Relaxed structures from a DFT study of an O vacancy near the interface of amorphous Al2O3 on amorphous In3GaZn2O8

They can include metastable forms and reference structures, such as a clean host or a free molecule. Learned potentials proposed many of the starting structures, and made any amorphous part.

A periodic cell (Al104Ga20In60O315Zn40), relaxed in HSE06:
539
Lattice="11 11 0 -11 11 0 0 0 26.1985" pbc="T T T"
O 0.341 10.07 0.195
O 0.333 21.063 0.209
O -3.448 9.464 0.262
O 7.53 9.472 0.263
In -2.742 3.531 0.408
In -2.757 14.529 0.397
O -5.469 7.184 0.617
O 5.521 7.216 0.642
In 2.599 3.765 0.684
Zn 3.584 11.382 0.707
In 2.575 14.737 0.674
Zn -4.066 11.233 0.778
Zn 6.926 11.246 0.757
Zn -7.4 11.335 0.774
O -1.744 5.174 1.034
Ga -5.251 5.307 1.049
O -1.768 16.174 1.038
In 3.433 7.465 1.109
O 1.303 7.729 1.137
In -1.596 9.093 1.099
O -5.011 14.206 1.135
O 6.011 14.19 1.134
Ga -5.252 16.328 1.05
In 3.459 18.455 1.093
O 1.307 18.703 1.132
In -1.621 20.085 1.091
In 0.119 6.014 1.446
O 3.88 16.201 1.421
In 0.097 16.997 1.423
O 3.874 5.261 1.462
Zn 0.071 2.406 1.619
O 3.278 9.697 1.623
Zn 0.051 13.331 1.633
O -1.803 2.253 1.712
O -7.717 9.663 1.747
O -1.83 13.241 1.69
Zn -9.654 9.701 1.947
O -7.676 13.031 1.923
Zn 1.345 9.707 1.975
O 3.326 12.993 1.951
O 1.077 3.954 2.278
O 1.051 14.909 2.27
O -1.476 7.482 2.419
O -5.107 11.125 2.417
O 5.861 11.115 2.419
O -1.533 18.482 2.41
O -2.075 10.463 2.63
O 8.891 10.496 2.595
O 0.869 11.734 2.599
O -10.107 11.79 2.581
O -4.449 5.662 2.748
Zn -2.501 5.735 2.747
Zn -2.53 16.707 2.748
In -5.607 13.119 2.771
In 5.387 13.143 2.766
O -4.485 16.68 2.77
O -7.094 7.243 3.144
O 3.899 7.425 3.204
In 4.496 9.549 3.291
Zn 4.174 5.165 3.443
Zn 4.14 16.158 3.428
Ga 10.372 11.074 3.511
Ga 2.366 12.436 3.49
Ga -8.621 12.534 3.485
Zn -2.092 13.664 3.532
Zn -2.098 2.696 3.55
O 0.65 6.489 3.62
In -6.738 9.409 3.588
Ga -0.63 10.99 3.641
O 0.58 17.451 3.594
O 0.279 20.42 3.634
O 0.354 9.394 3.711
O 7.177 12.934 3.939
O -1.529 4.478 4.021
O -3.814 12.945 3.959
O -1.549 15.462 4.02
Ga -0.712 7.716 4.131
In -3.724 10.681 4.139
Ga -0.771 18.702 4.109
O -4.855 8.914 4.191
O 6.226 8.94 4.163
In 7.352 10.7 4.192
O -6.235 14.482 4.183
O 4.759 14.49 4.192
In 0.695 4.451 4.312
O 3.473 11.142 4.302
O -7.461 11.32 4.291
In 0.665 15.37 4.305
Zn 2.318 18.058 4.301
Zn 2.428 7.167 4.482
O -0.963 1.449 4.629
In -4.54 6.885 4.588
In 6.464 6.916 4.604
O -0.924 12.474 4.633
O 2.742 5.276 4.833
O 2.672 16.218 4.828
O 1.8 2.577 4.893
O 1.817 13.496 4.891
O -2.432 7.112 4.982
O -2.428 18.11 5.003
O -8.05 8.661 5.228
Zn 1.49 9.209 5.428
Zn 1.202 20.466 5.392
O 8.877 10.143 5.632
O -2.138 10.164 5.552
In 6.329 13.84 5.631
In -4.664 13.876 5.623
O -4.122 4.958 5.675
O -4.127 15.989 5.692
O -0.157 8.075 5.934
O -0.121 19.049 5.878
Zn 4.356 11.426 6.02
Zn -6.643 11.497 6.04
O -4.622 11.478 5.995
O 6.382 11.465 5.99
In -2.02 4.945 6.054
In -2.021 15.96 6.052
In 3.136 3.876 6.232
O 5.159 6.944 6.235
In 3.13 14.818 6.202
O 0.131 4.827 6.283
O -5.822 6.904 6.252
O 0.129 15.798 6.281
Zn 1.19 1.586 6.537
In -1.846 12.033 6.483
In 9.196 12.016 6.524
Zn 1.216 12.47 6.531
O 4.522 13.315 6.588
O -6.461 13.38 6.613
O -2.873 2.909 6.762
In -2.114 8.384 6.806
O 1.273 10.523 6.802
O -2.849 13.939 6.759
O -9.846 10.642 6.871
In -2.063 19.373 6.856
In 3.765 8.197 7.046
Zn 0.35 6.53 7.097
In -7.092 8.226 7.111
Zn 0.407 17.523 7.058
Zn -5.132 5.432 7.298
Zn -5.141 16.485 7.309
O -0.377 2.04 7.5
O -0.337 12.84 7.549
O -1.67 6.377 7.638
O 4.341 10.208 7.56
O -6.671 10.26 7.585
O -1.612 17.377 7.637
O 2.133 13.773 7.741
O 2.142 2.817 7.765
O -3.814 8.718 7.936
O 7.209 8.7 7.943
O 1.802 18.732 7.855
O 1.697 7.688 7.954
In -4.553 10.735 8.002
In 6.459 10.708 7.996
O 4.175 4.704 8.066
O 4.183 15.656 8.054
Ga 0.905 9.434 8.216
Ga 0.946 20.439 8.218
O -2.648 11.547 8.393
O 8.375 11.526 8.426
In -6.985 13.511 8.703
In 4.011 13.481 8.686
O -0.841 9.165 8.825
O -0.8 20.088 8.763
O -4.183 4.794 8.92
O -5.042 12.697 8.94
O 5.966 12.676 8.924
In -3.226 13.761 8.854
In 7.777 13.751 8.86
O -4.175 15.815 8.911
In 0.368 2.988 9.131
O 4.357 7.951 9.147
In 0.38 13.959 9.096
O -6.61 7.988 9.197
Zn -2.352 16.563 9.242
Zn -2.37 5.569 9.258
O -1.573 3.814 9.735
O -1.547 14.807 9.686
In -4.444 8.107 9.833
In 6.532 8.081 9.805
O -9.158 9.613 9.828
O 1.817 9.625 9.827
In 3.959 10.022 9.805
In -7.024 10.062 9.842
Zn 2.253 18.492 9.809
Zn 2.22 7.491 9.857
O 3.31 11.987 9.944
In 4.767 5.222 10.03
O -7.701 12.016 9.959
In 4.794 16.192 10.024
O 6.066 10.104 10.142
O -4.917 10.129 10.158
In -1.706 11.076 10.163
In 9.256 11.093 10.236
O -0.101 1.271 10.332
Ga -0.874 19.038 10.328
O 1.774 3.779 10.412
O -2.52 7.182 10.406
Ga -0.88 8.06 10.367
O -0.105 12.301 10.389
O 1.79 14.764 10.382
O -2.515 18.169 10.394
O 0.504 17.906 10.634
O 0.477 6.915 10.703
Zn -9.442 11.42 10.656
Zn 1.563 11.425 10.659
O 4.584 14.24 10.697
O -6.422 14.265 10.706
Zn 5.924 12.627 10.921
Zn -5.047 12.653 10.935
O -3.027 12.669 10.879
O 7.953 12.677 10.909
O 3.188 17.306 11.034
O 3.174 6.313 11.07
O -5.02 6.493 11.121
O 5.975 6.501 11.126
O -1.19 9.517 11.54
O -1.178 20.498 11.512
Ga -8.045 13.834 11.578
Ga 2.958 13.838 11.572
In 1.385 16.333 11.842
In -1.819 2.982 11.909
In 1.372 5.335 11.884
In -1.777 13.951 11.872
O -7.28 9.519 12.006
O 3.706 9.509 12
Zn -3.164 17.404 12.147
Zn -3.176 6.427 12.166
In -6.537 7.463 12.282
In 4.464 7.467 12.3
O -8.899 12.354 12.297
O 2.116 12.358 12.299
O -0.165 14.992 12.435
O -0.185 3.992 12.473
O -3.046 15.539 12.616
O -3.059 4.566 12.655
O -4.796 8.519 12.739
O -5.645 12.206 12.691
O 5.346 12.203 12.692
O 6.195 8.53 12.751
Zn -5.486 10.315 12.793
Zn 5.493 10.315 12.796
O 2.893 15.161 12.842
O 2.877 4.144 12.863
O -0.977 1.402 13.307
Ga -1.097 8.973 13.319
O -0.969 12.419 13.322
Ga -1.096 19.96 13.302
O -2.323 7.588 13.526
O -2.327 18.584 13.504
Ga 0.845 1.454 13.598
Ga 0.854 12.458 13.595
In -8.542 9.439 13.653
In 2.453 9.435 13.655
O 0.609 19.392 13.742
O 0.604 8.393 13.764
O 0.853 5.679 14.033
O 3.39 7.518 14.015
O 0.855 16.684 13.997
O 3.398 18.522 14.005
Al -0.057 4.216 14.199
Ga -5.098 13.027 14.213
Ga 5.904 13.014 14.214
O -5.327 14.871 14.245
Al -0.053 15.22 14.16
Al -3.511 4.207 14.317
O 5.663 14.86 14.268
Al -3.488 15.206 14.29
Zn 3.845 4.467 14.392
Zn 3.835 15.464 14.393
O -3.295 13.409 14.468
O 7.709 13.41 14.459
In -3.891 8.513 14.609
In 7.115 8.518 14.605
O -9.642 10.962 14.554
O 1.364 10.968 14.553
O -4.655 10.46 14.687
O 6.353 10.471 14.687
O 0.945 13.895 14.741
O 0.937 2.879 14.754
O -1.588 9.944 14.838
O 9.413 9.934 14.822
Al 0.73 18.094 14.948
Al 0.728 7.098 14.972
O -1.552 4.47 15.12
O -1.557 15.483 15.058
In -1.852 12.088 15.218
In 9.151 12.082 15.216
O -3.731 5.685 15.39
O -3.73 16.687 15.367
O -7.948 9.377 15.724
O 3.056 9.381 15.725
O 4.042 5.77 15.917
O -0.812 7.262 15.884
Al -7.375 7.63 15.853
Al 3.627 7.632 15.859
O -5.752 12.574 15.939
O 5.252 12.573 15.944
O 4.04 16.772 15.918
O -0.812 18.258 15.86
Al -2.044 5.976 15.986
O -5.39 7.68 15.958
O 5.613 7.68 15.955
Al -2.039 16.966 15.956
O 1.911 6.882 16.228
O 1.907 17.878 16.21
O 3.01 3.531 16.292
Al -1.247 8.973 16.317
Al -9.183 10.53 16.259
Al 1.822 10.536 16.26
Al -4.853 11.067 16.304
Al 6.153 11.068 16.308
O 3.01 14.535 16.288
Al -1.245 19.966 16.303
Al -5.248 5.861 16.418
Al 5.759 5.858 16.404
Al 1.223 2.646 16.519
Al 1.22 13.653 16.504
O -2.936 8.48 16.631
O 8.066 8.484 16.625
O -0.616 2.069 16.695
Al 2.373 5.197 16.705
O -0.616 13.078 16.688
Al 2.37 16.199 16.706
O -3.173 11.415 16.796
O 7.835 11.415 16.794
O 0.283 9.735 16.93
O -8.948 12.144 16.882
O 2.048 12.153 16.881
O 0.279 20.729 16.93
O 0.647 4.328 17.035
Al -6.46 13.873 16.963
Al 4.54 13.876 16.96
O 0.645 15.328 17.039
O -5.271 15.188 17.234
O 5.725 15.192 17.244
Al -1.229 3.607 17.365
O -5.512 9.855 17.402
O 5.492 9.853 17.4
Al -1.228 14.599 17.386
Al -4.478 8.284 17.5
Al 6.525 8.281 17.495
O -2.115 16.181 17.544
O -2.115 5.192 17.576
O -2.963 13.908 17.83
O 8.037 13.913 17.819
O -7.167 7.762 17.868
O 3.837 7.764 17.867
O -4.395 6.424 17.979
O -4.388 17.419 17.971
Al -3.744 4.477 18.126
Al -3.741 15.477 18.118
O -8.422 10.272 18.221
O 2.581 10.279 18.217
Al -6.93 9.415 18.341
Al 4.072 9.418 18.337
Al -3.095 12.253 18.345
Al 7.912 12.258 18.341
O 2.532 5.32 18.457
O -6.805 13.046 18.459
O 4.195 13.051 18.457
O 2.529 16.322 18.458
Al 0.823 9.646 18.666
Al -8.467 12.148 18.712
Al 2.534 12.156 18.71
Al 0.82 20.643 18.669
O 1.422 2.595 18.794
O 1.42 13.597 18.806
Al 2.684 6.983 18.947
Al 2.684 17.983 18.954
Al 1.083 4.394 19.077
Al 1.082 15.395 19.08
O -0.801 3.524 19.17
O 1.31 8.03 19.163
O 6.795 8.564 19.249
O -4.545 11.643 19.166
O 6.46 11.645 19.157
O -0.806 14.522 19.181
O 1.307 19.025 19.163
O -4.207 8.567 19.254
O -0.865 9.124 19.262
O -0.862 20.125 19.274
O 0.028 5.789 19.446
O -1.683 11.915 19.361
O 9.319 11.92 19.364
O 0.021 16.786 19.447
Al -0.123 1.883 19.528
Al -0.124 12.879 19.531
O -10.229 11.233 19.556
O 0.771 11.232 19.556
Al -3.81 6.838 19.701
Al -3.81 17.836 19.697
O -3.525 4.779 19.879
Al -1.582 5.075 19.931
Al -0.357 7.472 19.904
O -3.522 15.778 19.875
Al -1.584 16.073 19.947
Al -0.358 18.471 19.909
O -2.096 6.844 20.027
Al -5.942 12.584 19.972
Al 5.064 12.586 19.969
O -2.097 17.841 20.031
O -6.496 9.402 20.136
O 4.506 9.403 20.131
Al -4.649 10.035 20.282
Al 6.355 10.034 20.276
Al -1.541 10.384 20.252
Al 9.465 10.392 20.257
O -7.673 11.921 20.405
O 3.331 11.924 20.399
O 3.407 6.816 20.546
O 3.404 17.817 20.553
O 1.815 4.343 20.903
O -5.094 6.434 20.883
O 5.907 6.432 20.879
O 1.805 15.352 20.907
O -5.118 13.882 20.976
O 5.891 13.879 20.974
O -3.053 10.246 21.055
O 7.95 10.247 21.051
O 0.431 1.934 21.269
Al -6.203 7.81 21.293
Al 4.798 7.812 21.287
O 0.421 12.931 21.27
Al -4.891 15.68 21.33
Al 6.113 15.678 21.329
O -5.455 11.415 21.382
O 5.549 11.413 21.374
O 2.06 9.857 21.546
Al -7.231 10.524 21.475
Al 3.771 10.528 21.464
Al -10.065 11.22 21.458
Al 0.927 11.216 21.455
O -1.182 4.672 21.616
Al 2.914 5.534 21.64
O 0.122 7.469 21.618
O -8.943 9.855 21.551
O -1.187 15.667 21.628
Al 2.913 16.533 21.648
O 0.124 18.463 21.623
O -0.615 10.429 21.727
O 10.389 10.443 21.736
O -4.871 8.841 21.961
O 6.134 8.838 21.956
Al 1.345 3.133 22.092
Al 1.334 14.135 22.087
O 4.33 4.618 22.225
O 4.33 15.613 22.22
Al -4.523 12.727 22.308
Al 6.492 12.721 22.306
Al 1.671 8.186 22.385
Al 1.67 19.184 22.39
Al 0.076 5.792 22.508
Al 0.075 16.789 22.519
O -7.407 8.291 22.587
O 3.594 8.287 22.583
Al -3.48 9.617 22.642
Al 7.522 9.62 22.638
O -2.864 13.332 22.695
O 8.149 13.337 22.697
O -3.845 4.889 22.838
O 1.848 6.333 22.795
O -3.851 15.888 22.842
O 1.849 17.332 22.807
Al -2.191 4.16 22.983
O -8.27 13.452 23.027
O 2.727 13.455 23.004
Al -2.202 15.144 22.985
O 0.603 4.078 23.337
O -7.047 10.944 23.285
O 3.95 10.95 23.274
O 0.597 15.072 23.341
Al -0.593 10.012 23.418
O -10.007 11.441 23.431
O 0.981 11.442 23.414
Al -0.585 21.023 23.426
O -2.069 8.923 23.457
O 8.937 8.935 23.459
O 6.988 11.114 23.544
Al -6.888 14.438 23.53
Al 4.11 14.429 23.521
O -4.006 11.114 23.556
O -1.24 5.916 23.739
O -5.45 13.418 23.695
O 5.559 13.422 23.685
O -1.24 16.922 23.746
Al 2.612 11.889 23.846
O 0.705 8.831 23.852
Al -8.377 11.884 23.878
O 0.704 19.828 23.859
O -6.039 6.452 24.105
O 4.963 6.456 24.122
Al -4.491 5.782 24.242
Al -6.899 7.922 24.216
Al 4.091 7.919 24.215
Al -4.486 16.791 24.245
Al -5.619 10.816 24.332
Al 5.379 10.822 24.319
Al -2.478 12.537 24.252
Al 8.557 12.566 24.259
Al -1.803 7.407 24.408
Al -1.804 18.415 24.403
O -1.202 11.336 24.546
O -1.667 3.386 24.606
O 9.809 11.343 24.561
O -1.682 14.382 24.604
O -3.493 7.135 24.843
O -5.653 9.116 24.815
O 5.33 9.125 24.809
O -3.497 18.156 24.835
Al 0.074 3.837 24.977
Al 0.057 14.823 24.977
O 2.762 8.035 25.342
Al 0.5 11.596 25.337
O -7.008 14.413 25.318
O 3.983 14.39 25.309
O 2.775 19.057 25.349
Al 0.513 0.596 25.355
O 2.317 11.649 25.517
O -4.428 4.632 25.589
Al 0.971 8.422 25.617
O -8.669 11.612 25.552
O -3.568 12.805 25.637
O 7.454 12.81 25.64
Al -5.342 13.581 25.595
Al 5.678 13.606 25.577
O -4.412 15.672 25.61
Al 0.971 19.413 25.62
O -0.787 7.796 25.782
Al -4.494 8.228 25.826
Al 6.488 8.236 25.816
O -5.835 11.765 25.822
O 5.185 11.779 25.809
O -0.792 18.794 25.786
O 0.429 2.311 25.855
O 0.409 13.304 25.861
O 1.019 4.926 25.995
O 1.004 15.915 25.99
